Relaxed structures: amorphous Zr84Sc16 oxynitride with 47% N

A learned potential made each cell by melting and quenching, and DFT then relaxed it at 0 K.

A cell of the glass, with its volume free (N28O31Sc6Zr32), relaxed in r2SCAN+rVV10:
97
Lattice="10.7992 0 0 0 10.7992 0 0 0 10.7992" pbc="T T T"
Sc 0.237 1.435 0.397
Zr 8.802 4.781 0.412
Zr 3.474 1.36 0.509
O 4.666 7.307 0.528
Zr 8.667 9.745 0.506
Zr 1.508 4.293 0.645
Zr 5.074 5.343 0.552
Zr 5.493 9.122 0.662
Zr 6.827 1.924 0.757
O 2.028 7.771 1.097
N 10.592 5.593 1.202
N 1.795 0.389 1.366
N 10.198 8.569 1.579
N 9.245 0.631 1.671
O 5.574 0.662 1.744
O 3.133 5.177 1.672
N 8.066 3.342 1.763
O 0.356 2.87 1.885
O 5.525 3.75 1.971
O 3.126 2.607 2.133
O 7.369 9.176 2.059
Zr 1.25 9.353 2.12
O 8.053 6.126 2.168
Zr 3.45 7.132 2.577
O 5.469 6.141 2.673
O 4.803 8.793 2.676
Zr 9.92 6.73 2.78
Zr 9.37 2.32 3.05
Zr 7.039 4.593 3.198
Zr 1.745 1.516 3.273
Zr 3.941 4.015 3.397
Sc 9.22 9.991 3.391
Zr 6.728 7.714 3.638
Sc 5.188 10.677 3.571
N 2.031 8.19 3.723
N 0.473 10.621 3.948
N 3.211 0.289 4.05
O 8.823 8.082 4.15
O 8.214 3.459 4.408
N 3.024 5.598 4.372
N 10.683 5.807 4.438
N 8.768 0.792 4.523
O 0.243 2.579 4.474
O 7.504 6.025 4.741
O 2.814 2.834 4.8
O 5.497 4.249 4.781
O 6.486 9.5 4.815
O 5.223 7.308 5.01
N 5.702 1.376 5.069
Zr 1.508 6.847 5.233
Zr 1.985 9.755 5.235
Zr 10.438 1.034 5.822
Zr 7.278 0.367 5.948
Zr 3.896 1.305 5.871
Zr 1.218 3.975 5.85
Zr 9.125 6.61 5.915
Zr 4.493 5.625 6.104
Sc 7.223 3.666 6.165
O 0.464 8.451 6.183
O 3.832 9.952 6.235
O 3.092 7.268 6.641
Zr 5.25 8.596 6.593
N 1.334 0.207 6.818
N 0.649 5.686 6.997
O 7.667 2.049 7.229
N 0.149 2.795 7.238
N 3.03 4.445 7.156
N 8.516 4.99 7.175
N 9.253 10.613 7.236
N 7.941 7.655 7.255
O 5.819 4.422 7.507
N 6.287 10.13 7.547
O 5.336 6.876 7.748
N 3.869 1.635 7.945
Zr 0.221 9.629 8.047
Sc 1.608 1.67 8.378
Zr 10.278 4.611 8.41
Zr 7.222 6.08 8.385
Zr 2.317 6.202 8.366
Sc 7.943 9.278 8.423
Zr 4.317 3.554 8.633
Zr 9.048 1.525 8.77
Zr 5.459 0.607 8.974
O 1.32 8.004 8.97
N 0.094 0.565 9.35
O 9.21 6.157 9.601
O 9.699 8.863 9.642
N 1.02 5.4 9.745
O 3.772 5.187 9.783
N 9.516 3.236 9.937
N 7.593 0.606 10.009
N 5.305 2.472 10.24
O 7.069 8.698 10.248
N 2.085 2.57 10.284
N 4.37 10.418 10.328
O 6.836 5.276 10.373
Zr 0.123 7.259 10.506

A cell of the glass, with its volume free (N28O33Sc6Zr33), relaxed in r2SCAN+rVV10:
100
Lattice="10.9786 0 0 0 10.9786 0 0 0 10.9786" pbc="T T T"
N 3.907 1.081 0.074
N 8.865 0.612 0.18
N 6.874 2.778 0.245
Sc 6.841 8.431 0.158
O 0.441 0.487 0.376
N 10.893 8.626 0.515
O 2.555 9.56 0.525
Zr 4.899 2.827 0.716
N 1.009 3.307 0.73
O 5.952 10.26 0.737
Zr 4.249 6.195 1.346
N 9.588 6.082 1.392
Zr 7.314 0.917 1.532
Zr 10.443 2.088 1.535
Zr 8.247 4.248 1.474
Zr 0.603 5.087 1.725
N 2.185 6.616 1.724
O 8.127 8.877 1.691
Zr 0.931 10.075 1.718
N 5.818 7.447 1.759
Zr 4.179 10.693 1.762
O 4.782 4.357 2.223
Zr 9.823 7.927 2.247
N 5.156 1.517 2.498
N 8.437 2.241 2.575
O 2.435 10.751 2.855
N 10.18 4.05 3.025
O 7.54 5.186 3.121
Zr 6.681 8.656 3.268
N 0.044 1.352 3.385
O 10.938 9.381 3.395
O 0.102 6.659 3.532
O 7.474 10.793 3.465
N 4.928 9.733 3.615
N 2.023 4.264 3.736
O 4.055 6.532 3.67
Zr 3.825 3.161 3.754
Zr 2.113 6.296 4.039
O 8.645 7.705 4.059
Zr 9.342 5.603 4.249
Zr 5.92 5.673 4.24
Zr 8.901 1.225 4.375
Zr 5.567 0.595 4.458
Zr 1.503 0.223 4.633
Zr 0.364 3.256 4.628
N 3.544 1.394 4.773
N 5.061 4.048 5.045
N 6.071 7.578 5.194
Sc 9.805 8.953 5.311
Zr 4.286 8.898 5.549
O 10.329 10.848 5.608
N 7.051 1.515 5.728
N 10.725 4.911 5.799
N 7.804 5.271 5.823
N 9.678 2.438 5.851
O 1.857 7.03 5.901
N 2.343 9.888 5.904
O 1.38 1.661 6.224
O 8.041 9.323 6.255
N 5.147 10.552 6.363
Zr 6.086 3.201 6.615
Zr 7.618 7.243 6.601
O 9.852 7.442 6.594
Zr 3.477 0.916 6.87
Zr 9.206 4.048 7.095
Zr 0.561 6.32 7.227
Sc 7.133 10.909 7.157
Zr 10.629 1.126 7.32
O 3.76 8.14 7.416
N 4.456 2.533 7.641
Sc 2.078 9.242 7.824
O 4.914 5.266 7.953
N 7.42 3.559 8.267
O 1.68 4.94 8.321
O 8.98 0.212 8.358
O 6.892 6.726 8.398
N 10.079 2.664 8.563
O 9.961 5.441 8.63
Zr 3.481 4.015 8.675
Sc 4.846 7.323 8.71
N 3.23 10.753 8.662
O 1.04 7.741 8.811
O 0.537 10.656 8.768
O 6.587 0.829 8.923
O 1.922 2.511 9.117
Zr 6.422 4.856 9.435
O 5.77 8.923 9.467
Zr 8.244 2.004 9.58
Zr 0.368 3.859 9.749
Sc 5.105 10.786 9.693
O 8.699 8.466 9.925
Zr 9.88 10.167 10.047
Zr 2.138 0.776 10.062
Zr 9.525 6.628 10.315
N 4.524 4.457 10.448
O 3.727 7.112 10.426
O 0.531 5.833 10.674
O 7.646 5.762 10.785
Zr 1.778 7.586 10.84
O 9.494 3.489 10.975

A cell of the glass, with its volume free (N28O31Sc6Zr32), relaxed in r2SCAN+rVV10:
97
Lattice="10.8498 0 0 0 10.8498 0 0 0 10.8498" pbc="T T T"
N 3.849 9.381 0.052
O 6.462 0.872 0.227
O 9.478 1.946 0.207
O 0.649 7.847 0.265
O 6.397 9.04 0.442
N 3.505 1.162 0.476
O 8.737 6.876 0.471
N 1.211 10.466 0.508
O 9.004 9.935 0.565
O 7.055 3.758 0.875
N 4.238 3.854 1.28
O 1.214 2.793 1.405
Sc 7.376 5.663 1.412
Zr 2.319 8.618 1.385
Zr 3.647 5.777 1.511
Zr 4.987 10.573 1.474
Zr 10.548 6.426 1.75
Zr 1.985 0.929 2.029
Zr 7.769 8.808 2.061
Sc 9.456 0.852 2.218
N 1.687 5.571 2.332
Zr 5.825 2.928 2.373
O 3.162 10.191 2.526
N 3.689 7.472 2.736
N 7.633 1.771 2.816
N 9.372 5.033 2.79
N 6.859 7.036 2.807
O 9.369 7.733 2.952
O 0.947 8.119 3.004
N 6.056 9.63 3.092
O 0.448 0.005 3.255
N 4.963 1.284 3.298
Zr 0.853 3.83 3.271
N 8.667 10.196 3.452
N 10.261 2.383 3.559
N 6.433 4.299 3.746
Zr 8.528 3.294 3.943
N 2.1 2.346 3.979
Zr 5.325 7.838 4.028
Zr 2.155 6.766 4.088
Zr 6.889 0.352 4.213
Zr 10.304 9.181 4.189
Zr 8.335 6.388 4.322
Zr 3.77 1.659 4.936
Sc 0.492 1.3 4.964
O 0.898 5.224 5.066
N 3.898 6.191 5.172
O 8.835 4.678 5.548
Zr 5.558 4.929 5.483
N 6.638 6.776 5.542
O 8.281 1.911 5.672
N 9.386 7.627 5.697
O 4.636 8.8 5.807
O 2.486 0.376 5.922
N 1.571 7.956 5.882
O 5.525 0.861 6.029
N 10.547 10.432 5.971
O 4.244 3.224 6.172
O 7.436 10.002 6.157
Zr 0.08 6.555 6.591
O 10.754 2.404 6.791
Zr 1.449 9.807 6.838
Zr 3.441 7.183 6.915
Sc 7.562 8.013 6.908
Zr 8.839 0.271 7.002
N 6.636 4.109 7.131
Zr 8.801 3.52 7.202
Zr 4.99 10.088 7.274
Zr 1.315 3.866 7.439
Zr 5.722 2.3 7.585
N 2.053 5.853 7.685
N 10.386 4.822 7.878
O 3.268 9.119 8.083
O 4.894 6.534 8.278
N 7.644 1.604 8.356
O 7.737 6.661 8.425
O 4.222 0.917 8.469
N 6.177 9.125 8.574
O 10.738 7.404 8.694
O 9.053 9.902 8.687
O 0.982 10.359 8.742
Zr 6.305 5.22 8.878
O 8.239 4.216 9.339
O 5.434 3.33 9.414
N 1.903 3.572 9.388
Zr 9.369 6.025 9.493
Zr 1.535 6.122 9.688
Zr 2.815 10.713 9.813
Sc 7.399 10.201 9.892
Zr 5.075 7.942 10.01
Zr 10.603 9.469 10.192
Zr 7.664 2.407 10.399
Zr 3.672 2.961 10.456
Sc 0.219 3.229 10.655
N 3.156 6.806 10.704
N 10.815 5.22 10.799
O 5.951 6.202 10.794

A cell of the glass, with its volume free (N29O33Sc7Zr33), relaxed in r2SCAN+rVV10:
102
Lattice="10.9973 0 0 0 10.9973 0 0 0 10.9973" pbc="T T T"
N 2.96 6.767 0.1
N 3.268 9.553 0.06
Zr 10.132 2.51 0.172
Zr 2.087 0.352 0.448
O 6.413 1.036 0.352
Zr 7.861 4.937 0.414
O 8.881 9.418 0.472
N 0.497 9.802 0.611
O 1.199 4.732 0.678
Zr 5.079 2.774 0.772
O 0.134 7.233 0.959
N 6.072 9.158 1.03
O 0.744 1.798 1.093
O 7.918 6.878 1.147
Zr 4.131 7.975 1.322
N 9.485 4.201 1.441
Zr 7.724 10.96 1.464
Zr 3.079 5.083 1.597
N 9.166 1.399 1.832
N 6.78 3.799 1.773
Zr 10.216 8.745 2.046
Zr 10.935 5.553 2.163
N 4.911 6.235 2.178
N 2.515 0.42 2.525
N 4.104 3.422 2.542
Sc 6.902 7.808 2.722
O 2.741 8.146 2.841
Sc 0.004 1.05 2.925
Zr 8.504 3.073 3.003
O 8.372 9.334 2.985
O 6.806 0.335 3.203
N 1.71 5.329 3.289
O 10.048 7.098 3.333
Zr 5.75 4.686 3.447
Zr 2.117 9.807 3.728
Zr 3.153 2.006 3.814
N 10.981 10.003 3.788
O 1.087 2.396 3.851
O 5.524 8.605 4.037
N 7.156 6.361 4.197
N 9.952 4.453 4.279
Sc 2.68 6.767 4.441
N 9.343 1.572 4.489
Sc 5.325 10.611 4.466
O 4.967 1.666 4.56
Zr 8.398 10.823 4.601
N 7.162 3.495 4.675
Zr 0.998 4.097 4.923
O 4.422 5.782 5.05
Zr 9.082 6.204 5.023
O 3.33 10.815 5.009
O 2.827 3.237 5.509
Zr 5.87 7.25 5.631
N 1.908 8.494 5.63
Sc 9.139 3.081 5.842
N 6.694 0.057 5.898
Zr 10.932 9.434 5.877
Zr 6.298 2.174 5.971
O 1.819 5.674 5.98
N 10.363 7.412 6.297
O 9.061 10.008 6.358
O 7.533 7.864 6.711
O 0.952 10.986 6.747
O 0.04 3.09 6.785
Sc 3.641 4.704 6.776
N 4.903 8.801 6.824
Sc 2.988 9.942 6.84
N 8.718 5.268 7.093
O 5.236 3.406 7.259
N 7.862 2.63 7.439
O 5.544 6.048 7.459
Zr 1.365 7.122 7.473
Zr 6.815 9.665 7.506
O 3.233 0.803 7.79
Zr 1.305 1.615 7.939
Zr 9.341 7.338 8.028
Zr 6.991 4.675 8.135
O 2.694 3.296 8.308
N 2.975 5.983 8.306
Zr 10.117 4.196 8.395
O 2.633 8.596 8.445
Zr 4.421 7.568 8.503
O 5.936 0.581 8.688
Zr 4.322 2.151 8.82
N 0.212 5.821 8.81
N 0.037 8.474 8.853
O 8.411 9.093 8.952
Zr 7.563 1.862 9.331
N 5.813 8.842 9.37
O 0.943 0.419 9.498
O 0.469 3.055 9.496
O 7.483 6.278 9.572
Zr 1.99 4.79 9.718
O 6.013 3.316 9.807
N 8.643 3.761 9.83
Zr 10.214 10.156 9.891
N 9.175 0.951 10.05
Zr 1.539 8.245 10.532
Zr 5.07 10.446 10.545
Zr 7.383 8.165 10.564
N 3.87 1.314 10.661
O 3.716 4.039 10.863

A cell of the glass, with its volume free (N28O31Sc6Zr32), relaxed in r2SCAN+rVV10:
97
Lattice="10.8527 0 0 0 10.8527 0 0 0 10.8527" pbc="T T T"
O 1.637 8.233 0.045
O 0.879 2.94 0.234
Sc 5.206 5.617 0.265
N 9.113 4.726 0.377
Zr 4.866 2.344 0.584
O 6.273 3.98 0.897
Zr 7.667 8.53 0.86
Zr 4.338 10.007 0.949
Zr 1.65 1.153 1.115
N 6.725 6.653 1.407
Zr 2.112 6.809 1.456
O 0.426 10.295 1.52
Zr 10.2 3.368 1.656
O 3.973 5.985 1.76
N 5.955 9.177 1.89
O 8.524 10.197 1.873
O 5.546 0.985 2.041
N 8.391 2.512 2.028
Zr 7.687 4.948 2.022
O 3.418 8.435 1.98
O 3.412 2.697 2.231
O 2.951 0.013 2.448
O 1.199 5.311 2.657
Zr 5.239 7.511 2.736
N 0.651 2.194 2.845
Zr 7.636 0.913 2.898
O 0.93 7.935 2.884
O 9.564 4.857 3.09
Zr 10.239 9.728 3.139
Zr 2.104 3.697 3.527
O 9.257 7.958 3.631
Zr 4.209 1.19 3.683
Zr 2.566 9.309 3.776
O 7.011 4.522 3.883
Zr 10.716 6.445 3.943
N 9.284 0.571 4.248
O 3.738 7.651 4.413
O 6.032 1.812 4.529
O 6.284 7.629 4.499
N 0.877 10.062 4.734
Zr 0.359 1.414 4.839
O 2.529 1.837 4.809
N 3.621 4.406 4.802
N 4.136 10.346 4.796
Sc 8.859 4.054 4.893
Zr 5.628 3.884 5.29
N 0.534 3.673 5.413
Zr 8.083 7.874 5.457
N 1.119 6.766 5.56
O 6.955 10.031 5.593
N 9.192 5.953 5.672
Zr 5.036 8.806 5.817
Zr 3.115 6.239 5.894
Sc 8.785 0.001 6.271
O 7.57 3.733 6.327
Zr 5.766 0.865 6.596
Zr 2.664 3.036 6.57
O 5.476 5.484 6.573
N 9.491 8.925 6.619
Zr 0.715 8.681 6.725
O 10.423 1.143 6.794
N 4.743 2.734 6.915
Zr 0.053 5.427 7.019
N 3.689 7.805 7.137
Sc 7.502 5.497 7.349
N 7.028 7.673 7.331
O 7.502 0.931 7.576
N 2.63 4.946 7.65
N 4.822 10.293 7.635
N 0.52 7.094 8.222
N 2.066 2.117 8.277
Zr 4.726 4.746 8.332
N 1.566 9.478 8.4
O 9.057 6.093 8.451
Zr 8.68 8.275 8.566
Zr 10.833 1.685 8.726
O 0.05 4.061 8.66
Zr 5.386 8.475 8.797
Zr 3.003 0.059 8.927
O 6.667 4.574 9.009
O 9.517 10.254 9.019
Zr 2.496 7.453 9.092
N 4.572 6.554 9.414
Sc 7.76 0.427 9.475
Zr 1.952 3.942 9.632
O 9.082 2.013 9.744
N 7.104 9.182 9.831
N 3.877 9.211 9.979
N 0.981 0.535 10.107
Zr 10.29 6.04 10.105
O 4.033 3.893 10.178
O 6.432 1.725 10.284
Sc 7.729 3.377 10.257
Zr 0.231 9.524 10.285
N 1.567 5.756 10.554
N 9.506 7.888 10.652
N 3.531 0.963 10.815

A cell of the glass, with its volume free (N28O31Sc6Zr32), relaxed in r2SCAN+rVV10:
97
Lattice="10.7891 0 0 0 10.7891 0 0 0 10.7891" pbc="T T T"
Zr 2.914 2.374 0.03
O 9.784 5.178 0.102
O 4.233 5.316 0.268
Zr 8.655 10.762 0.271
O 1.486 6.132 0.438
Zr 10.773 8.324 0.519
N 8.361 8.563 0.524
Zr 6.157 8.786 0.501
Sc 6.049 2.015 0.847
O 1.211 3.333 0.819
Zr 2.966 9.708 0.841
O 4.168 8.009 1.07
Zr 6.066 5.449 1.199
N 10.532 10.272 1.163
N 6.733 0.105 1.267
N 9.163 2.017 1.28
O 2.273 0.811 1.514
Sc 0.175 5.186 1.847
Zr 0.242 1.333 1.887
O 4.275 2.454 1.861
N 6.891 3.611 1.906
Zr 3.048 6.418 1.871
O 10.152 7.01 2.02
N 6.592 7.274 2
O 1.82 8.417 2.144
O 4.356 10.288 2.479
Zr 8.468 7.815 2.711
N 4.733 5.499 2.879
Zr 8.465 2.831 3.187
N 1.645 5.622 3.235
Zr 3.331 1.074 3.304
O 10.164 3.942 3.276
Sc 5.173 3.631 3.379
O 8.017 9.636 3.354
Zr 6.235 10.67 3.396
N 10.408 1.11 3.818
Sc 5.484 7.271 3.86
O 1.968 2.556 3.962
O 3.47 7.555 4.23
Zr 1.684 8.508 4.22
O 10.28 8.598 4.275
N 7.743 1.188 4.357
N 4.945 1.419 4.569
N 6.811 3.829 4.62
Zr 1.042 4.376 4.639
N 7.835 6.912 4.609
N 2.376 10.473 4.674
O 5.706 9.278 4.829
Zr 9.24 10.501 4.776
Zr 0.984 1.231 5.385
O 10.119 5.257 5.588
Zr 9.603 7.173 5.737
Zr 6.667 2.171 5.764
O 2.874 4.42 5.823
N 5.438 6.766 5.948
O 1.486 7.115 5.872
Zr 7.002 5.377 6.025
Zr 3.412 6.347 6.173
Zr 3.945 0 6.288
O 8.124 9.69 6.366
O 0.518 3.013 6.475
Zr 6.534 8.416 6.612
N 10.419 0.408 6.691
O 2.536 1.38 6.939
O 10.557 8.585 6.886
N 7.83 3.572 7.131
Sc 9.872 4.162 7.288
N 5.279 1.707 7.398
Zr 3.547 3.194 7.377
N 8.095 6.894 7.378
O 2.609 9.424 7.366
N 5.093 4.613 7.595
N 5.241 9.742 7.567
Zr 9.401 9.844 8.039
Zr 1.077 7.724 8.135
O 0.314 5.768 8.166
N 3.171 6.834 8.211
Zr 0.649 1.585 8.43
Zr 6.467 3.47 8.626
Zr 3.851 8.772 8.804
Zr 5.838 0.418 9.028
N 2.437 3.507 9.04
N 10.293 3.212 9.128
Sc 4.726 5.898 9.197
O 7.59 10.123 9.182
N 10.109 8.144 9.343
O 10.004 0.452 9.382
Zr 8.089 6.937 9.507
N 6.022 7.572 9.532
O 1.98 0.94 9.801
Zr 0.927 4.705 9.781
O 7.38 1.946 9.897
O 4.871 2.275 9.984
N 7.16 4.942 9.979
O 1.963 8.731 10.039
N 4.546 10.134 10.277
Zr 8.826 3.44 10.579
